Relaxed structures: P41212 SiO2(100) on Ia-3 Sc2O3(110)

2 cells of SiO2(100) on 1 of Sc2O3(110), with [01-1] along [1-1-1]; the film is strained by +1.5% and −0.7% in the plane and −0.2% along its normal. The learned potential PET-MAD placed the film on the substrate, for up to three pairs of terminations. DFT then relaxed up to 6 Å on each side of the interface, with the rest of the substrate held and the rest of the film rigid, and the same atoms of each slab alone.

The strained slab of P41212 SiO2(100) alone (64 O and 32 Si atoms), relaxed in r2SCAN+rVV10:
96
Lattice="8.5228 0 0 -2.8409 8.0354 0 0 0 32" pbc="T T F"
O 5.321 2.716 6.794
O -0.361 6.71 6.794
O 7.279 0.769 7.318
O 1.606 4.781 7.321
O -0.537 3.185 7.367
O 2.3 7.211 7.36
Si 6.569 2.304 7.563
Si 0.986 3.377 7.569
Si 0.891 6.315 7.562
Si 3.822 7.398 7.566
O 1.915 2.202 8.045
O 4.752 6.224 8.043
O 6.417 2.262 9.222
O 0.738 6.284 9.22
Si 2.276 1.686 9.563
Si 5.117 5.706 9.561
O 1.748 0.191 9.769
O 3.854 1.728 9.846
O 4.59 4.21 9.768
O -1.829 5.748 9.847
Si 5.125 2.71 10.07
Si -0.555 6.726 10.069
O 1.425 2.724 10.478
O 4.265 6.742 10.478
O 5.571 2.619 11.624
O -0.109 6.638 11.623
Si 1.141 3.169 12.012
Si 3.982 7.187 12.012
O 7.332 0.669 12.206
O 1.65 4.687 12.206
O -0.438 3.15 12.347
O 2.403 7.167 12.347
Si 6.821 2.165 12.539
Si 1.139 6.183 12.539
O 1.983 2.17 12.959
O 4.824 6.188 12.959
O 6.302 2.256 14.062
O 0.62 6.274 14.062
Si 2.238 1.716 14.484
Si 5.079 5.734 14.484
O 1.731 0.197 14.681
O 4.572 4.215 14.681
O 3.816 1.737 14.819
O -1.865 5.755 14.819
Si 5.082 2.719 15.011
Si -0.6 6.737 15.011
O 1.396 2.715 15.43
O 4.237 6.733 15.43
O 5.599 2.627 16.535
O -0.082 6.644 16.535
Si 1.141 3.169 16.956
Si 3.982 7.187 16.956
O 7.332 0.669 17.151
O 1.65 4.687 17.151
O -0.438 3.15 17.291
O 2.403 7.167 17.291
Si 6.821 2.165 17.483
Si 1.139 6.183 17.483
O 1.983 2.17 17.904
O 4.824 6.188 17.904
O 6.302 2.256 19.007
O 0.62 6.274 19.007
Si 2.238 1.716 19.429
Si 5.079 5.734 19.429
O 1.731 0.197 19.625
O 4.572 4.215 19.625
O 3.816 1.737 19.764
O -1.865 5.755 19.764
Si 5.082 2.719 19.956
Si -0.6 6.737 19.956
O 1.396 2.715 20.375
O 4.237 6.733 20.375
O 5.593 2.61 21.494
O -0.089 6.628 21.494
Si 1.16 3.136 21.915
Si 4.001 7.154 21.915
O 7.347 0.646 22.113
O 1.665 4.664 22.113
O -0.433 3.147 22.222
O 2.408 7.165 22.222
Si 6.857 2.144 22.401
Si 1.175 6.162 22.401
O 2.003 2.104 22.812
O 4.844 6.122 22.812
O 6.238 2.277 23.924
O 0.556 6.294 23.924
Si 4.804 2.749 24.365
Si -0.877 6.767 24.365
Si 2.014 1.864 24.457
Si 4.854 5.882 24.457
O 1.623 0.229 24.587
O 4.464 4.247 24.587
O 3.706 1.69 24.686
O -1.976 5.708 24.686
O 1.228 2.85 25.306
O 4.069 6.867 25.306

The interface (136 O, 48 Sc and 32 Si atoms), relaxed in r2SCAN+rVV10:
216
Lattice="8.5228 0 0 -2.8409 8.0354 0 0 0 53.76" pbc="T T F"
O 0.885 1.275 7.126
O 0.315 6.831 7.121
O 5.252 0.991 7.211
Sc 4.626 2.942 7.243
O 3.568 4.7 7.284
Sc 7.327 1.28 7.427
O 6.525 3.292 7.439
Sc 1.642 5.369 7.404
O 4.826 7.355 7.483
Sc -1.615 7.319 7.571
Sc 4.08 0.155 8.625
O 0.819 4.048 8.607
O 3.53 2.274 8.765
Sc 1.431 2.044 8.93
O 6.374 5.714 8.915
Sc 4.32 6.022 8.865
O 2.201 6.366 9.033
Sc -1.215 3.912 9.226
O 2.016 0.049 9.285
O -0.637 1.825 9.295
O 4.854 0.717 10.527
Sc 1.647 4.875 10.497
O 4.861 7.302 10.544
O 3.778 4.79 10.614
Sc 4.061 2.735 10.74
Sc -1.639 6.75 10.715
O 6.09 3.157 10.797
O 1.902 2.85 10.873
O -0.4 5.02 10.873
Sc 6.887 1.134 10.964
O -0.671 7.935 12.109
O 1.902 5.987 12.183
Sc 4.059 6.17 12.183
Sc 4.261 0 12.431
O -0.413 2.155 12.358
Sc -1.421 4.018 12.431
O 6.095 5.88 12.505
Sc 1.623 1.865 12.68
O 3.78 2.048 12.68
O 6.353 0.101 12.753
Sc -1.218 6.888 13.923
O 6.095 3.023 14.007
O 3.78 5.217 14.013
O -0.413 4.885 14.081
Sc 7.305 1.291 14.171
Sc 1.623 5.309 14.171
O 0.818 0.727 14.335
O 1.902 3.248 14.261
O 0.818 7.311 14.329
Sc 4.059 3.157 14.419
O 3.659 8.032 15.589
Sc 6.9 4.161 15.662
O -2.17 6.255 15.662
O 3.512 1.679 15.837
Sc 1.421 2.009 15.911
Sc 4.261 6.027 15.911
O -0.671 2.338 15.984
O 4.864 4.021 16.233
O 2.17 5.798 16.159
Sc 1.623 7.892 16.159
Sc 7.305 0.861 17.402
O 2.023 3.291 17.487
O -0.818 4.742 17.492
O 0.939 0.77 17.561
Sc 4.059 2.727 17.65
Sc -1.623 6.744 17.65
O 0.413 7.168 17.74
O 5.269 0.995 17.814
O 4.743 6.836 17.809
Sc 1.218 5.165 17.899
O 7.584 1.969 19.142
Sc 1.218 2.152 19.142
O 5.01 3.917 19.068
O 2.428 6.173 19.316
Sc 4.261 0 19.39
Sc -1.421 4.018 19.39
O 3.254 1.862 19.464
Sc 4.464 5.883 19.639
O -1.902 6.066 19.639
O 0.671 4.119 19.712
Sc 4.464 2.87 20.882
O 5.269 0.867 21.04
O 0.939 1.2 20.971
O 0.413 7.04 20.966
Sc 7.305 1.291 21.13
Sc 1.623 5.309 21.13
O 4.743 7.266 21.22
O 6.5 3.294 21.288
O 3.659 4.745 21.294
Sc -1.623 7.174 21.378
O 0.821 4.001 22.544
Sc 4.048 0.148 22.58
O 3.47 2.267 22.604
O 6.372 5.711 22.792
Sc 1.398 1.989 22.886
Sc 4.296 6.018 22.903
O 2.198 6.377 22.9
Sc -1.21 3.881 23.049
O 7.841 1.761 23.069
O -0.819 8.029 23.206
Sc 1.658 4.886 24.318
O 4.783 0.806 24.374
O 4.952 7.234 24.547
Sc 4.022 2.769 24.579
O 6.044 3.171 24.605
O 3.776 4.803 24.554
O -0.45 4.998 24.744
Sc -1.589 6.813 24.692
Sc 6.881 1.057 24.825
O 1.967 2.83 24.842
O 1.812 6.134 25.811
O -0.406 2.211 25.933
O 2.107 0.103 26.015
Sc 7.117 3.896 26.077
Sc 1.35 7.999 26.122
Sc 3.799 6.253 26.303
O 6.217 0.1 26.454
Sc 1.432 1.853 26.608
O 4.056 2.116 26.817
O 6.422 5.824 26.791
Si -1.312 5.732 28.236
O 3.024 5.91 28.155
Si 4.623 1.73 28.312
O -1.287 4.076 28.317
O 4.308 0.12 28.403
O 0.481 2.061 28.38
O 0.276 6.022 28.353
O 6.2 1.874 28.59
Si 1.75 6.571 28.841
Si -0.907 2.587 28.955
O 3.697 2.543 29.35
O -2.152 6.505 29.353
O 1.936 6.464 30.457
O -0.789 2.618 30.571
Si 3.34 3.001 30.857
Si -2.445 7.015 30.864
O 0.874 0.507 31.048
O 3.772 4.539 31.051
O 4.484 7.009 31.129
O 1.764 2.934 31.184
Si 0.458 2.022 31.427
Si 3.222 6.025 31.359
O 4.176 2.02 31.822
O -1.593 6.043 31.831
O 2.765 6.129 32.905
O -0.025 2.106 32.965
Si 4.4 1.566 33.349
Si -1.282 5.584 33.349
O 3.891 0.048 33.544
O 6.732 4.066 33.544
O 5.979 1.586 33.684
O 0.297 5.604 33.684
Si 7.243 2.57 33.876
Si 1.561 6.588 33.876
O 3.557 2.566 34.296
O -2.124 6.583 34.296
O -0.761 2.48 35.4
O 2.08 6.497 35.4
Si 3.303 3.019 35.821
Si -2.379 7.037 35.821
O 0.969 0.52 36.018
O 3.81 4.538 36.018
O 1.724 2.998 36.156
O 4.565 7.016 36.156
Si 0.459 2.016 36.349
Si 3.3 6.034 36.349
O 4.145 2.02 36.768
O -1.537 6.038 36.768
O -0.059 2.109 37.872
O 2.782 6.126 37.872
Si 4.4 1.566 38.293
Si -1.282 5.584 38.293
O 3.891 0.048 38.488
O 6.732 4.066 38.488
O 5.979 1.586 38.629
O 0.297 5.604 38.629
Si 7.243 2.57 38.82
Si 1.561 6.588 38.82
O 3.557 2.566 39.241
O -2.124 6.583 39.241
O -0.761 2.48 40.344
O 2.08 6.497 40.344
Si 3.303 3.019 40.766
Si -2.379 7.037 40.766
O 0.969 0.52 40.963
O 3.81 4.538 40.963
O 1.724 2.998 41.101
O 4.565 7.016 41.101
Si 0.459 2.016 41.293
Si 3.3 6.034 41.293
O 4.145 2.02 41.712
O -1.537 6.038 41.712
O -0.052 2.126 42.831
O 2.789 6.143 42.831
Si 4.38 1.599 43.252
Si -1.302 5.617 43.252
O 3.876 0.071 43.45
O 6.717 4.089 43.45
O 5.974 1.588 43.559
O 0.292 5.606 43.559
Si 7.206 2.591 43.738
Si 1.524 6.609 43.738
O 3.538 2.631 44.149
O -2.144 6.649 44.149
O -0.697 2.459 45.261
O 2.144 6.476 45.261
Si 0.736 1.986 45.702
Si 3.577 6.004 45.702
Si 3.527 2.871 45.794
Si -2.155 6.889 45.794
O 1.077 0.489 45.925
O 3.918 4.507 45.925
O 1.835 3.045 46.023
O 4.676 7.063 46.023
O 4.313 1.886 46.643
O -1.369 5.903 46.643
